Relaxed crystal structures

GdSn22TaO48 (Cmm2), relaxed in r2SCAN:
{"group": "Cmm2", "cell": {"a": 13.529, "b": 13.497, "c": 9.636}, "sites": [["Gd", "2a", 0, 0, -0.0023], ["Ta", "2a", 0, 0, 0.3326], ["Sn", "2a", 0, 0, 0.6641], ["Sn", "2b", 0, 0.5, -0.0008], ["Sn", "2b", 0, 0.5, 0.3345], ["Sn", "2b", 0, 0.5, 0.6662], ["Sn", "4c", 0.25, 0.25, 0.0002], ["Sn", "4c", 0.25, 0.25, 0.3338], ["Sn", "4c", 0.25, 0.25, 0.6662], ["Sn", "4d", 0.2542, 0, 0.1667], ["Sn", "4d", 0.2494, 0, 0.5006], ["Sn", "4d", 0.2529, 0, 0.8332], ["Sn", "4e", 0, 0.2531, 0.1687], ["Sn", "4e", 0, 0.2508, 0.4997], ["Sn", "4e", 0, 0.2507, 0.8308], ["O", "4d", 0.1632, 0, 0.0014], ["O", "4d", 0.1506, 0, 0.3333], ["O", "4d", 0.1539, 0, 0.6663], ["O", "4d", 0.3512, 0, -0.0003], ["O", "4d", 0.3468, 0, 0.3349], ["O", "4d", 0.3476, 0, 0.6657], ["O", "8f", 0.0962, 0.2462, 0.0012], ["O", "8f", 0.0974, 0.2538, 0.3345], ["O", "8f", 0.0976, 0.2532, 0.6639], ["O", "8f", 0.2509, 0.1531, 0.1676], ["O", "8f", 0.2476, 0.1527, 0.4994], ["O", "8f", 0.2516, 0.1534, 0.8332], ["O", "4e", 0, 0.1005, 0.1936], ["O", "4e", 0, 0.0958, 0.4951], ["O", "4e", 0, 0.1021, 0.817], ["O", "4e", 0, 0.404, 0.1676], ["O", "4e", 0, 0.4037, 0.4998], ["O", "4e", 0, 0.4028, 0.8325]]}

GdSn22TaO48 (Cmm2), relaxed in r2SCANh:
{"group": "Cmm2", "cell": {"a": 13.482, "b": 13.45, "c": 9.599}, "sites": [["Gd", "2a", 0, 0, -0.0025], ["Ta", "2a", 0, 0, 0.3328], ["Sn", "2a", 0, 0, 0.6641], ["Sn", "2b", 0, 0.5, -0.0007], ["Sn", "2b", 0, 0.5, 0.3346], ["Sn", "2b", 0, 0.5, 0.6662], ["Sn", "4c", 0.25, 0.25, 0.0002], ["Sn", "4c", 0.25, 0.25, 0.3338], ["Sn", "4c", 0.25, 0.25, 0.6662], ["Sn", "4d", 0.2544, 0, 0.1667], ["Sn", "4d", 0.2495, 0, 0.5007], ["Sn", "4d", 0.253, 0, 0.8332], ["Sn", "4e", 0, 0.2531, 0.1688], ["Sn", "4e", 0, 0.251, 0.4997], ["Sn", "4e", 0, 0.2509, 0.8308], ["O", "4d", 0.1635, 0, 0.0014], ["O", "4d", 0.1508, 0, 0.3334], ["O", "4d", 0.1539, 0, 0.6663], ["O", "4d", 0.3514, 0, -0.0003], ["O", "4d", 0.3468, 0, 0.3349], ["O", "4d", 0.3476, 0, 0.6658], ["O", "8f", 0.0962, 0.2463, 0.0013], ["O", "8f", 0.0974, 0.2537, 0.3345], ["O", "8f", 0.0977, 0.2533, 0.6639], ["O", "8f", 0.251, 0.1531, 0.1676], ["O", "8f", 0.2477, 0.1527, 0.4994], ["O", "8f", 0.2517, 0.1534, 0.8332], ["O", "4e", 0, 0.1007, 0.1937], ["O", "4e", 0, 0.0959, 0.4954], ["O", "4e", 0, 0.1024, 0.8164], ["O", "4e", 0, 0.404, 0.1677], ["O", "4e", 0, 0.4037, 0.4998], ["O", "4e", 0, 0.4028, 0.8325]]}

GdSn23O47F (Amm2), relaxed in r2SCAN:
{"group": "Amm2", "cell": {"a": 9.67, "b": 13.454, "c": 13.551}, "sites": [["Gd", "2a", 0, 0, -0.0084], ["Sn", "2a", 0, 0, 0.499], ["Sn", "4d", 0, 0.2506, 0.2501], ["F", "2a", 0, 0, 0.1622], ["O", "2a", 0, 0, 0.8332], ["O", "2a", 0, 0, 0.3464], ["O", "2a", 0, 0, 0.6476], ["O", "4d", 0, 0.2489, 0.0968], ["O", "4d", 0, 0.2474, 0.9034], ["Sn", "4c", 0.3355, 0, 0.0007], ["Sn", "4c", 0.3349, 0, 0.5023], ["Sn", "8f", 0.334, 0.25, 0.2498], ["O", "4c", 0.3315, 0, 0.1563], ["O", "4c", 0.3315, 0, 0.8461], ["O", "4c", 0.3396, 0, 0.3506], ["O", "4c", 0.3352, 0, 0.6532], ["O", "8f", 0.3352, 0.2547, 0.0978], ["O", "8f", 0.3348, 0.2542, 0.9021], ["Sn", "4c", 0.1751, 0, 0.2599], ["Sn", "4c", 0.1678, 0, 0.7451], ["Sn", "8f", 0.1689, 0.2508, 0.0003], ["O", "8f", 0.1654, 0.1512, 0.2497], ["O", "8f", 0.1672, 0.1541, 0.7487], ["O", "8f", 0.1821, 0.1019, 0.0029], ["O", "8f", 0.1671, 0.4037, -0.0024], ["Sn", "2b", 0.5, 0, 0.2487], ["Sn", "2b", 0.5, 0, 0.7531], ["Sn", "4e", 0.5, 0.2506, -0.0001], ["O", "4e", 0.5, 0.1528, 0.2479], ["O", "4e", 0.5, 0.1529, 0.7524], ["O", "4e", 0.5, 0.0973, 0.0014], ["O", "4e", 0.5, 0.4035, 0.0017]]}

GdSn22NbO48 (Cmm2), relaxed in r2SCAN:
{"group": "Cmm2", "cell": {"a": 13.533, "b": 13.501, "c": 9.633}, "sites": [["Gd", "2a", 0, 0, -0.0024], ["Nb", "2a", 0, 0, 0.3319], ["Sn", "2a", 0, 0, 0.6638], ["Sn", "2b", 0, 0.5, -0.001], ["Sn", "2b", 0, 0.5, 0.3347], ["Sn", "2b", 0, 0.5, 0.6662], ["Sn", "4c", 0.25, 0.25, 0.0002], ["Sn", "4c", 0.25, 0.25, 0.3337], ["Sn", "4c", 0.25, 0.25, 0.6662], ["Sn", "4d", 0.2544, 0, 0.1667], ["Sn", "4d", 0.2495, 0, 0.5005], ["Sn", "4d", 0.2529, 0, 0.8332], ["Sn", "4e", 0, 0.2536, 0.1687], ["Sn", "4e", 0, 0.2507, 0.4997], ["Sn", "4e", 0, 0.2507, 0.8307], ["O", "4d", 0.1631, 0, 0.0015], ["O", "4d", 0.1513, 0, 0.333], ["O", "4d", 0.1539, 0, 0.6664], ["O", "4d", 0.3513, 0, -0.0003], ["O", "4d", 0.3471, 0, 0.335], ["O", "4d", 0.3476, 0, 0.6657], ["O", "8f", 0.0961, 0.2461, 0.0013], ["O", "8f", 0.0974, 0.2539, 0.3343], ["O", "8f", 0.0976, 0.2532, 0.664], ["O", "8f", 0.251, 0.1532, 0.1675], ["O", "8f", 0.2476, 0.1527, 0.4994], ["O", "8f", 0.2516, 0.1534, 0.8332], ["O", "4e", 0, 0.1006, 0.1942], ["O", "4e", 0, 0.0958, 0.4954], ["O", "4e", 0, 0.102, 0.8171], ["O", "4e", 0, 0.4042, 0.1675], ["O", "4e", 0, 0.4036, 0.4999], ["O", "4e", 0, 0.4027, 0.8325]]}

GdSn22SbO48 (Cmm2), relaxed in r2SCAN:
{"group": "Cmm2", "cell": {"a": 13.519, "b": 13.486, "c": 9.645}, "sites": [["Gd", "2a", 0, 0, -0.0024], ["Sb", "2a", 0, 0, 0.3365], ["Sn", "2a", 0, 0, 0.6647], ["Sn", "2b", 0, 0.5, -0.0001], ["Sn", "2b", 0, 0.5, 0.3337], ["Sn", "2b", 0, 0.5, 0.6664], ["Sn", "4c", 0.25, 0.25, 0.0002], ["Sn", "4c", 0.25, 0.25, 0.3339], ["Sn", "4c", 0.25, 0.25, 0.6661], ["Sn", "4d", 0.2534, 0, 0.1661], ["Sn", "4d", 0.2494, 0, 0.501], ["Sn", "4d", 0.2533, 0, 0.8331], ["Sn", "4e", 0, 0.2512, 0.1694], ["Sn", "4e", 0, 0.252, 0.4994], ["Sn", "4e", 0, 0.2509, 0.831], ["O", "4d", 0.1635, 0, 0.0003], ["O", "4d", 0.15, 0, 0.3342], ["O", "4d", 0.1539, 0, 0.6666], ["O", "4d", 0.3514, 0, 0], ["O", "4d", 0.3459, 0, 0.3346], ["O", "4d", 0.3477, 0, 0.6657], ["O", "8f", 0.0961, 0.2459, 0.0013], ["O", "8f", 0.0975, 0.2535, 0.3351], ["O", "8f", 0.0974, 0.253, 0.6635], ["O", "8f", 0.251, 0.1532, 0.1676], ["O", "8f", 0.248, 0.1527, 0.4996], ["O", "8f", 0.2521, 0.1535, 0.833], ["O", "4e", 0, 0.0994, 0.1898], ["O", "4e", 0, 0.0955, 0.4948], ["O", "4e", 0, 0.1025, 0.8158], ["O", "4e", 0, 0.4033, 0.168], ["O", "4e", 0, 0.4042, 0.4995], ["O", "4e", 0, 0.4028, 0.8326]]}

EuSn22WO48 (Cmm2), relaxed in r2SCAN:
{"group": "Cmm2", "cell": {"a": 13.544, "b": 13.528, "c": 9.653}, "sites": [["Eu", "2a", 0, 0, -0.0004], ["W", "2a", 0, 0, 0.3337], ["Sn", "2a", 0, 0, 0.6656], ["Sn", "2b", 0, 0.5, -0.0018], ["Sn", "2b", 0, 0.5, 0.335], ["Sn", "2b", 0, 0.5, 0.6663], ["Sn", "4c", 0.25, 0.25, 0.0003], ["Sn", "4c", 0.25, 0.25, 0.3338], ["Sn", "4c", 0.25, 0.25, 0.666], ["Sn", "4d", 0.2553, 0, 0.1656], ["Sn", "4d", 0.2494, 0, 0.5015], ["Sn", "4d", 0.2529, 0, 0.8332], ["Sn", "4e", 0, 0.2554, 0.1688], ["Sn", "4e", 0, 0.2515, 0.4992], ["Sn", "4e", 0, 0.2504, 0.8303], ["O", "4d", 0.1647, 0, 0.0018], ["O", "4d", 0.1462, 0, 0.3343], ["O", "4d", 0.1535, 0, 0.6659], ["O", "4d", 0.3519, 0, -0.0007], ["O", "4d", 0.3454, 0, 0.3352], ["O", "4d", 0.3476, 0, 0.6657], ["O", "8f", 0.0958, 0.2448, 0.0025], ["O", "8f", 0.0973, 0.2538, 0.3341], ["O", "8f", 0.0976, 0.253, 0.6627], ["O", "8f", 0.2508, 0.1529, 0.1681], ["O", "8f", 0.247, 0.1524, 0.4989], ["O", "8f", 0.2522, 0.1535, 0.8331], ["O", "4e", 0, 0.0999, 0.2048], ["O", "4e", 0, 0.0935, 0.4916], ["O", "4e", 0, 0.1031, 0.8143], ["O", "4e", 0, 0.4049, 0.1678], ["O", "4e", 0, 0.4039, 0.4994], ["O", "4e", 0, 0.4023, 0.8323]]}

FeSn22SbO48 (Cmm2), relaxed in r2SCAN:
{"group": "Cmm2", "cell": {"a": 13.431, "b": 13.446, "c": 9.577}, "sites": [["Fe", "2a", 0, 0, -0.0038], ["Sb", "2a", 0, 0, 0.3297], ["Sn", "2a", 0, 0, 0.6702], ["Sn", "2b", 0, 0.5, -0.0002], ["Sn", "2b", 0, 0.5, 0.3325], ["Sn", "2b", 0, 0.5, 0.668], ["Sn", "4c", 0.25, 0.25, 0.0002], ["Sn", "4c", 0.25, 0.25, 0.3333], ["Sn", "4c", 0.25, 0.25, 0.6667], ["Sn", "4d", 0.2476, 0, 0.1641], ["Sn", "4d", 0.2508, 0, 0.5009], ["Sn", "4d", 0.2473, 0, 0.8352], ["Sn", "4e", 0, 0.2487, 0.167], ["Sn", "4e", 0, 0.2506, 0.4994], ["Sn", "4e", 0, 0.2478, 0.8339], ["O", "4d", 0.1501, 0, 0.0004], ["O", "4d", 0.1491, 0, 0.3342], ["O", "4d", 0.1522, 0, 0.6653], ["O", "4d", 0.347, 0, -0.0002], ["O", "4d", 0.3449, 0, 0.332], ["O", "4d", 0.3465, 0, 0.6683], ["O", "8f", 0.0971, 0.2498, 0.0011], ["O", "8f", 0.0972, 0.2505, 0.3338], ["O", "8f", 0.0969, 0.2484, 0.6654], ["O", "8f", 0.249, 0.1528, 0.1673], ["O", "8f", 0.2497, 0.1527, 0.4998], ["O", "8f", 0.25, 0.1531, 0.8332], ["O", "4e", 0, 0.0947, 0.1721], ["O", "4e", 0, 0.0947, 0.4933], ["O", "4e", 0, 0.0962, 0.8354], ["O", "4e", 0, 0.4025, 0.1671], ["O", "4e", 0, 0.4035, 0.4999], ["O", "4e", 0, 0.4018, 0.8334]]}

GdSn22SbO48 (Cm), relaxed in r2SCAN:
{"group": "Cm", "cell": {"a": 13.546, "b": 13.465, "c": 9.642, "beta": 89.95}, "sites": [["Gd", "2a", -0.0018, 0, -0.0007], ["Sn", "2a", -0.0018, 0, 0.3347], ["Sn", "2a", -0.0004, 0, 0.6635], ["Sn", "2a", 0.5008, 0, 0.0007], ["Sn", "2a", 0.5015, 0, 0.3333], ["Sn", "2a", 0.4998, 0, 0.6661], ["Sn", "4b", 0.25, 0.2503, -0.0009], ["Sn", "4b", 0.2501, 0.2503, 0.3348], ["Sn", "4b", 0.2499, 0.2498, 0.6662], ["Sb", "2a", 0.2535, 0, 0.1675], ["Sn", "2a", 0.2492, 0, 0.501], ["Sn", "2a", 0.2525, 0, 0.8326], ["Sn", "2a", 0.7466, 0, 0.1669], ["Sn", "2a", 0.7506, 0, 0.5004], ["Sn", "2a", 0.7466, 0, 0.8325], ["Sn", "4b", 0.0001, 0.2507, 0.1688], ["Sn", "4b", 0, 0.2506, 0.4997], ["Sn", "4b", -0.0001, 0.2509, 0.8309], ["O", "2a", 0.1653, 0, 0.0077], ["O", "2a", 0.1572, 0, 0.3265], ["O", "2a", 0.1545, 0, 0.6672], ["O", "2a", 0.8356, 0, 0.0002], ["O", "2a", 0.8447, 0, 0.3326], ["O", "2a", 0.8454, 0, 0.6667], ["O", "2a", 0.3494, 0, 0.007], ["O", "2a", 0.3463, 0, 0.3283], ["O", "2a", 0.3475, 0, 0.6657], ["O", "2a", 0.649, 0, 0.0002], ["O", "2a", 0.6528, 0, 0.3343], ["O", "2a", 0.6517, 0, 0.6655], ["O", "4b", 0.0969, 0.2477, 0.0001], ["O", "4b", 0.0981, 0.2541, 0.3351], ["O", "4b", 0.0978, 0.2551, 0.6643], ["O", "4b", 0.9031, 0.2488, 0.0003], ["O", "4b", 0.902, 0.2547, 0.335], ["O", "4b", 0.9021, 0.2544, 0.6644], ["O", "4b", 0.252, 0.149, 0.1673], ["O", "4b", 0.2481, 0.152, 0.4994], ["O", "4b", 0.251, 0.1523, 0.8338], ["O", "4b", 0.7487, 0.1553, 0.167], ["O", "4b", 0.7519, 0.1531, 0.5003], ["O", "4b", 0.7487, 0.1537, 0.8326], ["O", "4b", 0.0004, 0.1023, 0.1831], ["O", "4b", 0.0018, 0.0972, 0.4986], ["O", "4b", 0.0013, 0.1024, 0.8162], ["O", "4b", 0, 0.4032, 0.1675], ["O", "4b", -0.0018, 0.4041, 0.4989], ["O", "4b", -0.0021, 0.4036, 0.8337]]}
